Relaxed structures from a DFT study of these cases:
- the reaction In* + CF3COOH(g) → In(CF3COO)* + H* (on O) at a top In atom (originally bonded to 5 O) on bare bixbyite In2O3(111)
- a top In atom (originally bonded to 5 O) carrying 1 CF3COO (the surface has 1 H on its O atoms) on bare bixbyite In2O3(111)

They can include metastable forms and reference structures, such as a clean host or a free molecule. Learned potentials proposed many of the starting structures, and made any amorphous part.

A slab (C2F3HIn48O74), relaxed in r2SCAN+rVV10 with the first 40 atoms held:
128
Lattice="14.3236 0 0 -7.1618 12.4046 0 0 0 27.5" pbc="T T F"
O -0.072 6.263 6
O 1.769 9.211 6
O -1.705 9.331 6
O 3.417 6.011 6.369
O -3.668 6.436 6.37
O 0.243 12.359 6.369
O 10.505 0.03 6.508
O 8.788 2.981 6.468
O 1.933 3.287 6.508
O 5.347 3.3 6.468
O 7.343 6.12 6.468
O 9.039 9.083 6.508
In -0.003 8.268 6.784
In 6.966 1.944 6.857
In 9.152 5.06 6.857
In 5.36 5.396 6.857
In -1.804 5.543 6.966
In 3.259 8.071 6.965
In -1.463 11.191 6.966
In 10.611 2.016 7.104
In 3.6 2.203 7.105
In 1.517 5.307 7.093
In 7.267 8.181 7.105
In -3.327 8.433 7.094
In 1.802 11.065 7.093
In 0.326 2.225 7.333
In -5.4 11.005 7.333
In 5.066 11.575 7.333
O 1.904 0.682 7.372
O 12.775 1.308 7.37
O 6.798 10.41 7.373
O 5.116 0.781 7.595
O 11.085 4.04 7.595
O 5.277 7.579 7.595
O -0.346 4.232 7.854
O 3.665 9.989 7.854
O -3.326 10.585 7.854
O 1.596 7.308 8.069
O -1.633 7.364 8.07
O 0.03 10.133 8.069
O 7.218 2.197 8.96
O 5.462 5.048 8.957
O 8.806 5.144 8.953
O 10.515 1.813 9.234
O 3.467 2.384 9.24
O 7.498 8.209 9.222
O 1.936 4.859 9.372
O -3.906 8.294 9.367
O 1.974 11.647 9.37
O 0.3 1.988 9.463
O -5.602 11.154 9.471
O 5.277 11.683 9.47
In 10.511 3.991 9.742
In 5.338 1.307 9.78
In 12.576 1.36 9.802
In 5.609 7.123 9.75
In 6.847 10.209 9.794
In 2.03 0.842 9.862
In 0.019 4.124 9.978
In 7.154 4.13 9.996
In -3.584 10.335 9.97
In 3.571 10.33 9.969
In 1.742 6.904 10.118
In -2.036 7.433 10.121
In 0.302 10.459 10.122
In 8.705 1.143 10.194
In 3.816 4.281 10.197
In 8.98 6.977 10.174
O -0.309 6.248 10.502
O 1.871 8.994 10.476
O -1.572 9.526 10.481
O -1.942 3.408 10.553
O 5.182 9.033 10.567
O -3.284 12.379 10.589
O 6.813 0.065 10.72
O 10.855 5.879 10.71
O 3.802 6.482 10.686
O 5.533 3.112 11.024
O 8.873 3.215 10.992
O 7.134 6.09 10.959
O 7.136 10.507 11.841
O 1.538 0.973 11.919
O 12.736 0.992 11.876
O 0.303 3.949 12.134
O -3.836 10.079 12.092
O 3.494 10.686 12.084
O 3.264 4.26 12.285
O 9.216 7.494 12.343
O 9.032 0.689 12.353
In -0.304 6.018 12.642
O 1.549 6.951 12.557
O -1.891 7.572 12.581
In 2.084 9.097 12.611
In -1.752 9.654 12.619
O 0.364 10.266 12.563
In -1.616 3.004 12.749
In 10.729 6.08 12.839
In 3.721 6.262 12.824
In 5.351 9.587 12.837
In -3.837 12.219 12.829
In 7.027 0.106 12.853
In 11.048 0.193 12.965
In 1.884 2.801 13.035
In 8.63 9.472 12.979
In 7.15 12.332 13.045
In 8.937 2.878 13.096
In 7.382 6.346 13.066
In 5.156 3.254 13.196
O 3.702 1.763 13.428
O -1.938 4.98 13.446
O 5.576 5.357 13.353
O 3.805 8.247 13.432
O 6.977 2.156 13.509
O 8.995 4.976 13.469
O -1.878 11.56 13.452
O 10.894 2.254 13.571
O 6.927 8.334 13.578
O -5.479 11.35 13.919
O 5.398 11.466 13.91
O -0.036 1.951 14.029
O 1.97 3.889 14.943
H -0.08 2.023 14.989
O 4.219 3.866 15.27
C 3.047 4.109 15.573
F 2.529 6.18 16.558
C 2.816 4.898 16.888
F 1.779 4.416 17.584
F 3.884 4.906 17.677

A slab (C2F3HIn48O74), relaxed in r2SCAN+rVV10 with the first 40 atoms held:
128
Lattice="14.3236 0 0 -7.1618 12.4046 0 0 0 27.5" pbc="T T F"
O -0.072 6.263 6
O 1.769 9.211 6
O -1.705 9.331 6
O 3.417 6.011 6.369
O -3.668 6.436 6.37
O 0.243 12.359 6.369
O 10.505 0.03 6.508
O 8.788 2.981 6.468
O 1.933 3.287 6.508
O 5.347 3.3 6.468
O 7.343 6.12 6.468
O 9.039 9.083 6.508
In -0.003 8.268 6.784
In 6.966 1.944 6.857
In 9.152 5.06 6.857
In 5.36 5.396 6.857
In -1.804 5.543 6.966
In 3.259 8.071 6.965
In -1.463 11.191 6.966
In 10.611 2.016 7.104
In 3.6 2.203 7.105
In 1.517 5.307 7.093
In 7.267 8.181 7.105
In -3.327 8.433 7.094
In 1.802 11.065 7.093
In 0.326 2.225 7.333
In -5.4 11.005 7.333
In 5.066 11.575 7.333
O 1.904 0.682 7.372
O 12.775 1.308 7.37
O 6.798 10.41 7.373
O 5.116 0.781 7.595
O 11.085 4.04 7.595
O 5.277 7.579 7.595
O -0.346 4.232 7.854
O 3.665 9.989 7.854
O -3.326 10.585 7.854
O 1.596 7.308 8.069
O -1.633 7.364 8.07
O 0.03 10.133 8.069
O 7.218 2.197 8.96
O 5.462 5.048 8.957
O 8.806 5.145 8.954
O 10.516 1.813 9.235
O 3.467 2.384 9.241
O 7.497 8.207 9.223
O 1.936 4.859 9.373
O -3.907 8.293 9.366
O 1.974 11.646 9.37
O 0.3 1.989 9.463
O -5.603 11.153 9.471
O 5.277 11.683 9.47
In 10.513 3.991 9.742
In 5.338 1.308 9.781
In 12.577 1.361 9.804
In 5.608 7.123 9.751
In 6.847 10.209 9.795
In 2.031 0.841 9.861
In 0.02 4.124 9.979
In 7.155 4.129 9.995
In -3.585 10.333 9.969
In 3.571 10.33 9.969
In 1.743 6.904 10.117
In -2.038 7.433 10.121
In 0.302 10.459 10.122
In 8.705 1.143 10.194
In 3.817 4.281 10.198
In 8.979 6.976 10.176
O -0.308 6.249 10.5
O 1.871 8.993 10.476
O -1.572 9.526 10.48
O -1.94 3.409 10.554
O 5.181 9.033 10.567
O -3.283 12.376 10.585
O 6.813 0.065 10.719
O 10.855 5.879 10.711
O 3.802 6.482 10.689
O 5.535 3.115 11.024
O 8.875 3.214 10.992
O 7.131 6.088 10.962
O 7.135 10.506 11.842
O 1.535 0.97 11.916
O 12.738 0.993 11.878
O 0.306 3.953 12.137
O -3.836 10.076 12.091
O 3.495 10.686 12.084
O 3.265 4.26 12.286
O 9.214 7.493 12.344
O 9.034 0.688 12.351
In -0.308 6.021 12.638
O 1.546 6.952 12.562
O -1.893 7.572 12.578
In 2.084 9.097 12.61
In -1.752 9.654 12.618
O 0.365 10.265 12.561
In -1.614 3.004 12.752
In 10.726 6.078 12.839
In 3.72 6.259 12.828
In 5.351 9.587 12.837
In -3.838 12.214 12.824
In 7.028 0.105 12.853
In 11.049 0.193 12.965
In 1.887 2.8 13.028
In 8.629 9.471 12.981
In 7.151 12.332 13.047
In 8.939 2.877 13.096
In 7.379 6.345 13.069
In 5.163 3.254 13.198
O 3.709 1.758 13.4
O -1.938 4.981 13.446
O 5.572 5.359 13.369
O 3.805 8.246 13.433
O 6.982 2.153 13.505
O 8.993 4.975 13.469
O -1.878 11.558 13.452
O 10.895 2.255 13.572
O 6.926 8.334 13.58
O -5.478 11.35 13.92
O 5.398 11.466 13.911
O -0.029 1.955 14.027
H -0.054 2.03 14.988
O 2.046 3.774 14.997
O 4.295 3.729 15.306
C 3.117 3.804 15.672
C 2.855 3.976 17.191
F 2.178 5.115 17.42
F 2.101 2.955 17.638
F 3.975 4.008 17.905

A slab (C2F3HIn48O74), relaxed in r2SCAN+rVV10 with the first 40 atoms held:
128
Lattice="14.3236 0 0 -7.1618 12.4046 0 0 0 27.5" pbc="T T F"
O -0.072 6.263 6
O 1.769 9.211 6
O -1.705 9.331 6
O 3.417 6.011 6.369
O -3.668 6.436 6.37
O 0.243 12.359 6.369
O 10.505 0.03 6.508
O 8.788 2.981 6.468
O 1.933 3.287 6.508
O 5.347 3.3 6.468
O 7.343 6.12 6.468
O 9.039 9.083 6.508
In -0.003 8.268 6.784
In 6.966 1.944 6.857
In 9.152 5.06 6.857
In 5.36 5.396 6.857
In -1.804 5.543 6.966
In 3.259 8.071 6.965
In -1.463 11.191 6.966
In 10.611 2.016 7.104
In 3.6 2.203 7.105
In 1.517 5.307 7.093
In 7.267 8.181 7.105
In -3.327 8.433 7.094
In 1.802 11.065 7.093
In 0.326 2.225 7.333
In -5.4 11.005 7.333
In 5.066 11.575 7.333
O 1.904 0.682 7.372
O 12.775 1.308 7.37
O 6.798 10.41 7.373
O 5.116 0.781 7.595
O 11.085 4.04 7.595
O 5.277 7.579 7.595
O -0.346 4.232 7.854
O 3.665 9.989 7.854
O -3.326 10.585 7.854
O 1.596 7.308 8.069
O -1.633 7.364 8.07
O 0.03 10.133 8.069
O 8.805 5.129 8.95
O 7.223 2.202 8.956
O 5.446 5.048 8.965
O 10.51 1.813 9.228
O 3.471 2.381 9.239
O 7.489 8.214 9.23
O 1.939 4.865 9.363
O -3.91 8.296 9.374
O 1.974 11.653 9.363
O 0.312 1.985 9.471
O -5.593 11.131 9.467
O 5.29 11.683 9.466
In 2.046 0.823 9.8
In 5.358 1.32 9.762
In 12.572 1.375 9.793
In 10.521 3.981 9.751
In 5.581 7.117 9.779
In 6.85 10.217 9.813
In 0.007 4.145 9.97
In 7.142 4.129 10
In -3.582 10.324 9.962
In 3.576 10.344 9.971
In 1.761 6.905 10.132
In 8.975 6.956 10.146
In -2.041 7.432 10.118
In 0.305 10.459 10.119
In 8.709 1.147 10.192
In 3.8 4.281 10.233
O -0.313 6.276 10.482
O 1.882 9.008 10.464
O -1.589 9.538 10.494
O -3.242 12.364 10.542
O -1.934 3.406 10.563
O 5.2 9.048 10.591
O 6.819 0.064 10.718
O 10.855 5.876 10.697
O 3.799 6.454 10.766
O 7.136 6.089 10.945
O 5.527 3.098 11.032
O 8.867 3.215 10.994
O 12.669 0.973 11.84
O 1.612 0.806 11.87
O 7.172 10.563 11.884
O 0.33 4.017 12.09
O -3.886 10.142 12.131
O 3.491 10.701 12.082
O 9.032 0.693 12.349
O 3.221 4.163 12.306
O 9.223 7.464 12.311
O 1.522 6.985 12.527
In -0.313 6.037 12.623
O -1.923 7.583 12.577
In 2.097 9.096 12.604
In -1.741 9.647 12.626
O 0.364 10.267 12.561
In -3.749 12.266 12.722
In 7.048 0.098 12.848
In -1.537 2.973 12.837
In 10.73 6.04 12.826
In 8.611 9.405 12.89
In 5.337 9.592 12.851
In 14.239 0.036 13.032
In 11.03 0.201 12.979
In 1.805 2.704 12.956
In 3.636 6.199 12.977
In 8.938 2.872 13.099
In 7.366 6.318 13.051
In 5.136 3.242 13.214
O 5.579 5.336 13.316
O -1.924 4.982 13.441
O 3.809 8.255 13.425
O -1.875 11.557 13.447
O 3.642 1.754 13.503
O 6.968 2.138 13.502
O 8.99 4.97 13.469
O 10.896 2.26 13.574
O 6.941 8.331 13.573
O 0.063 1.97 13.906
O 5.4 11.466 13.917
O -5.487 11.317 14.039
O 2.943 5.469 14.944
H -5.471 11.383 15
O 4.389 3.758 15.321
C 3.516 4.583 15.633
C 3.018 4.457 17.098
F 2.369 3.289 17.245
F 2.181 5.438 17.442
F 4.048 4.469 17.952
